Relaxed structures: Fm-3m KCl(100) on P-3m1 La2O2S(01-11)

8 cells of KCl(100) on 5 of La2O2S(01-11), with [01-3] along [10-1-1]; the film is strained by +2.4% and −1.6% in the plane and +0.2% along its normal. The learned potential PET-MAD placed the film on the substrate, for up to three pairs of terminations. DFT then relaxed up to 6 Å on each side of the interface, with the rest of the substrate held and the rest of the film rigid, and the same atoms of each slab alone.

The interface (48 Cl, 48 K, 60 La, 60 O and 30 S atoms), relaxed in r2SCAN+rVV10:
246
Lattice="6.0636 7.7653 0 -14.1485 7.7653 0 0 0 50.4" pbc="T T F"
O -4.046 3.503 7.574
O -0.003 3.503 7.574
O -10.109 11.268 7.574
O -6.067 11.268 7.574
O -2.024 11.268 7.574
La -2.027 2.421 8.107
La -12.133 10.186 8.107
La -8.09 10.186 8.107
La -4.048 10.186 8.107
La -0.005 10.186 8.107
S -0.003 0.064 8.158
S -10.109 7.83 8.158
S -6.066 7.83 8.158
S -2.024 7.83 8.158
S 2.019 7.83 8.158
La -8.087 5.593 8.524
La -4.045 5.593 8.524
La -0.002 5.593 8.524
La 4.04 5.593 8.524
La -6.066 13.358 8.524
O -6.064 4.558 9.275
O -2.022 4.558 9.275
O 2.02 4.558 9.275
O -8.086 12.323 9.275
O -4.043 12.323 9.275
O -2.023 1.907 10.446
O -12.129 9.672 10.446
O -8.087 9.672 10.446
O -4.044 9.672 10.446
O -0.002 9.672 10.446
La -0.003 0.809 11.177
La -10.109 8.575 11.177
La -6.067 8.575 11.177
La -2.024 8.575 11.177
La 2.018 8.575 11.177
S -8.087 6.313 11.385
S -4.045 6.313 11.385
S -0.003 6.313 11.385
S 4.04 6.313 11.385
S -6.066 14.078 11.385
La -6.065 4.046 11.574
La -2.022 4.046 11.574
La 2.02 4.046 11.574
La -8.086 11.811 11.574
La -4.044 11.811 11.574
O -4.042 2.962 12.284
O 0 2.962 12.284
O -10.106 10.727 12.284
O -6.064 10.727 12.284
O -2.021 10.727 12.284
O 0 0.321 13.565
O -10.106 8.086 13.565
O -6.064 8.086 13.565
O -2.021 8.086 13.565
O 2.021 8.086 13.565
La -12.127 6.994 14.321
La -8.085 6.994 14.321
La -4.042 6.994 14.321
La 0 6.994 14.321
La 4.042 6.994 14.321
S -6.064 4.735 14.487
S -2.021 4.735 14.487
S 2.021 4.735 14.487
S -8.085 12.5 14.487
S -4.042 12.5 14.487
La -4.042 2.476 14.654
La 0 2.476 14.654
La -10.106 10.241 14.654
La -6.064 10.241 14.654
La -2.021 10.241 14.654
O -2.021 1.384 15.409
O -12.127 9.149 15.409
O -8.085 9.149 15.409
O -4.042 9.149 15.409
O 0 9.149 15.409
O -8.085 6.508 16.69
O -4.042 6.508 16.69
O 0 6.508 16.69
O 4.042 6.508 16.69
O -6.064 14.273 16.69
La -6.064 5.416 17.446
La -2.021 5.415 17.446
La 2.021 5.415 17.446
La -8.085 13.181 17.446
La -4.042 13.181 17.446
S -4.042 3.157 17.612
S 0 3.157 17.612
S -10.106 10.922 17.612
S -6.064 10.922 17.612
S -2.021 10.922 17.612
La -12.127 8.663 17.779
La -8.085 8.663 17.779
La -4.042 8.663 17.779
La 0 8.663 17.779
La 4.042 8.663 17.779
O -10.106 7.571 18.534
O -6.064 7.571 18.534
O -2.021 7.571 18.534
O 2.021 7.571 18.534
O -8.085 15.336 18.534
O -6.065 4.941 19.835
O -2.03 4.957 19.807
O 2.026 4.95 19.804
O -8.073 12.702 19.803
O -4.048 12.702 19.82
La -0.013 3.854 20.518
La -10.101 11.605 20.499
La -4.021 3.85 20.578
La -6.059 11.599 20.567
La -2.037 11.608 20.572
S -2.01 1.579 20.738
S -12.133 9.349 20.698
S -8.083 9.329 20.713
S 0.004 9.372 20.747
S -4.051 9.346 20.776
La -10.127 7.066 20.949
La -2.038 7.112 20.925
La 2.046 7.104 20.922
La -8.076 14.846 20.931
La -6.057 7.064 20.954
O -0.003 6.036 21.627
O -8.104 5.977 21.7
O -4.016 5.998 21.689
O 4.058 5.975 21.65
O -6.082 13.724 21.695
O -0.012 3.32 22.797
O -10.107 11.048 22.789
O -3.96 3.319 22.902
O -6.073 11.054 22.897
O -2.061 11.089 22.915
La -12.145 10.058 23.516
La -8.111 9.946 23.555
La 0.017 10.08 23.592
La -1.952 2.282 23.704
La -4.096 10.056 23.75
La 4.047 5.386 23.945
La 0.033 5.548 23.923
S -10.197 7.802 23.91
S 2.084 7.836 23.943
La -8.093 5.438 24.038
S -6.087 7.74 23.957
S -14.123 7.768 23.95
S -2.01 7.865 23.999
La -3.961 5.465 24.067
La -6.146 13.184 24.078
O 1.993 4.437 24.376
O -5.993 4.419 24.489
O -1.892 4.418 24.609
O -8.158 11.973 24.606
O -4.088 12.197 24.654
Cl -1.427 1.814 27.017
Cl -5.14 9.692 26.972
K -6.269 6.773 27.199
K -2.266 8.454 27.212
K -12.148 8.585 27.17
Cl -1.335 11.414 27.228
K -4.45 2.675 27.278
K -0.444 4.598 27.304
Cl -3.493 5.616 27.252
K 3.672 6.746 27.291
Cl 0.628 7.444 27.344
K -8.192 10.726 27.254
Cl -11.184 11.496 27.307
Cl -7.03 13.543 27.256
Cl -9.114 7.703 27.38
K -4.129 12.544 27.359
K -1.25 1.78 30.31
Cl -4.281 2.73 30.337
Cl -6.279 6.664 30.339
Cl 3.812 6.663 30.343
Cl -12.372 8.625 30.308
Cl -2.275 8.572 30.341
K -5.265 9.581 30.283
K -1.253 11.505 30.339
K 2.824 3.742 30.362
Cl -0.272 4.67 30.358
K -3.306 5.665 30.37
K 0.735 7.584 30.392
K -9.303 7.661 30.391
Cl -8.264 10.579 30.358
Cl -4.258 12.49 30.415
K -7.268 13.48 30.36
Cl -1.244 1.8 33.467
K -4.275 2.771 33.467
Cl 2.799 3.742 33.467
K -0.233 4.712 33.467
Cl -3.265 5.683 33.467
K -6.297 6.654 33.467
K 3.809 6.654 33.467
Cl -9.328 7.624 33.467
Cl 0.778 7.624 33.467
K -12.36 8.595 33.467
K -2.254 8.595 33.467
Cl -5.286 9.566 33.467
K -8.318 10.536 33.467
Cl -1.244 11.507 33.467
K -4.275 12.478 33.467
Cl -7.307 13.448 33.467
K -1.244 1.8 36.593
Cl -4.275 2.771 36.593
K 2.799 3.742 36.593
Cl -0.233 4.712 36.593
K -3.265 5.683 36.593
Cl -6.297 6.654 36.593
Cl 3.809 6.654 36.593
K -9.328 7.624 36.593
K 0.778 7.624 36.593
Cl -12.36 8.595 36.593
Cl -2.254 8.595 36.593
K -5.286 9.566 36.593
Cl -8.318 10.536 36.593
K -1.244 11.507 36.593
Cl -4.275 12.478 36.593
K -7.307 13.448 36.593
Cl -1.248 1.799 39.719
K -4.263 2.778 39.72
Cl 2.794 3.741 39.719
K -0.22 4.719 39.72
Cl -3.269 5.682 39.719
K -6.284 6.66 39.72
K 3.822 6.66 39.72
Cl -9.333 7.623 39.719
Cl 0.773 7.623 39.719
K -12.348 8.602 39.72
K -2.241 8.602 39.72
Cl -5.29 9.565 39.719
K -8.305 10.543 39.72
Cl -1.248 11.506 39.719
K -4.263 12.484 39.72
Cl -7.312 13.447 39.719
K -1.241 1.799 42.823
Cl -4.274 2.768 42.841
K 2.801 3.74 42.823
Cl -0.232 4.709 42.841
K -3.262 5.682 42.823
Cl -6.295 6.65 42.841
Cl 3.811 6.65 42.841
K -9.326 7.623 42.823
K 0.78 7.623 42.823
Cl -12.359 8.592 42.841
Cl -2.253 8.592 42.841
K -5.284 9.564 42.823
Cl -8.317 10.533 42.841
K -1.241 11.506 42.823
Cl -4.274 12.474 42.841
K -7.305 13.447 42.823

The strained slab of Fm-3m KCl(100) alone (48 Cl and 48 K atoms), relaxed in r2SCAN+rVV10:
96
Lattice="6.0636 7.7653 0 -14.1485 7.7653 0 0 0 28.8" pbc="T T F"
Cl -1.252 1.798 6.596
K -4.274 2.769 6.624
Cl 2.793 3.737 6.593
K -0.236 4.708 6.623
Cl -3.267 5.683 6.594
K 3.804 6.648 6.622
K -6.298 6.656 6.621
Cl -9.332 7.62 6.597
Cl 0.77 7.621 6.598
K -12.362 8.592 6.62
K -2.255 8.595 6.621
Cl -5.288 9.569 6.592
K -8.319 10.532 6.619
Cl -1.241 11.507 6.595
K -4.273 12.468 6.624
Cl -7.314 13.445 6.596
K -1.251 1.794 9.71
Cl -4.283 2.764 9.714
K 2.795 3.734 9.707
Cl -0.242 4.705 9.713
K -3.27 5.676 9.71
Cl -6.305 6.649 9.712
Cl 3.799 6.647 9.715
K -9.335 7.619 9.711
K 0.769 7.618 9.711
Cl -12.372 8.591 9.712
Cl -2.265 8.59 9.714
K -5.288 9.56 9.709
Cl -8.324 10.53 9.712
K -1.245 11.502 9.714
Cl -4.283 12.473 9.713
K -7.314 13.441 9.713
Cl -1.256 1.798 12.834
K -4.288 2.768 12.834
Cl 2.787 3.739 12.834
K -0.245 4.71 12.834
Cl -3.277 5.68 12.834
K -6.309 6.651 12.834
K 3.797 6.651 12.834
Cl -9.341 7.622 12.834
Cl 0.765 7.622 12.834
K -12.373 8.592 12.834
K -2.267 8.592 12.834
Cl -5.298 9.563 12.834
K -8.33 10.534 12.834
Cl -1.256 11.504 12.834
K -4.288 12.475 12.834
Cl -7.32 13.445 12.834
K -1.256 1.798 15.96
Cl -4.288 2.768 15.96
K 2.787 3.739 15.96
Cl -0.245 4.71 15.96
K -3.277 5.68 15.96
Cl -6.309 6.651 15.96
Cl 3.797 6.651 15.96
K -9.341 7.622 15.96
K 0.765 7.622 15.96
Cl -12.373 8.592 15.96
Cl -2.267 8.592 15.96
K -5.298 9.563 15.96
Cl -8.33 10.534 15.96
K -1.256 11.504 15.96
Cl -4.288 12.475 15.96
K -7.32 13.445 15.96
Cl -1.26 1.797 19.086
K -4.275 2.775 19.087
Cl 2.782 3.738 19.086
K -0.233 4.716 19.087
Cl -3.281 5.679 19.086
K -6.296 6.658 19.087
K 3.81 6.658 19.087
Cl -9.345 7.621 19.086
Cl 0.761 7.621 19.086
K -12.36 8.599 19.087
K -2.254 8.599 19.087
Cl -5.303 9.562 19.086
K -8.317 10.54 19.087
Cl -1.26 11.503 19.086
K -4.275 12.482 19.087
Cl -7.324 13.444 19.086
K -1.253 1.796 22.19
Cl -4.286 2.765 22.208
K 2.789 3.738 22.19
Cl -0.244 4.706 22.208
K -3.275 5.679 22.19
Cl -6.308 6.648 22.208
Cl 3.798 6.647 22.208
K -9.338 7.62 22.19
K 0.768 7.62 22.19
Cl -12.371 8.589 22.208
Cl -2.265 8.589 22.208
K -5.296 9.562 22.19
Cl -8.329 10.53 22.208
K -1.253 11.503 22.19
Cl -4.286 12.472 22.208
K -7.317 13.444 22.19
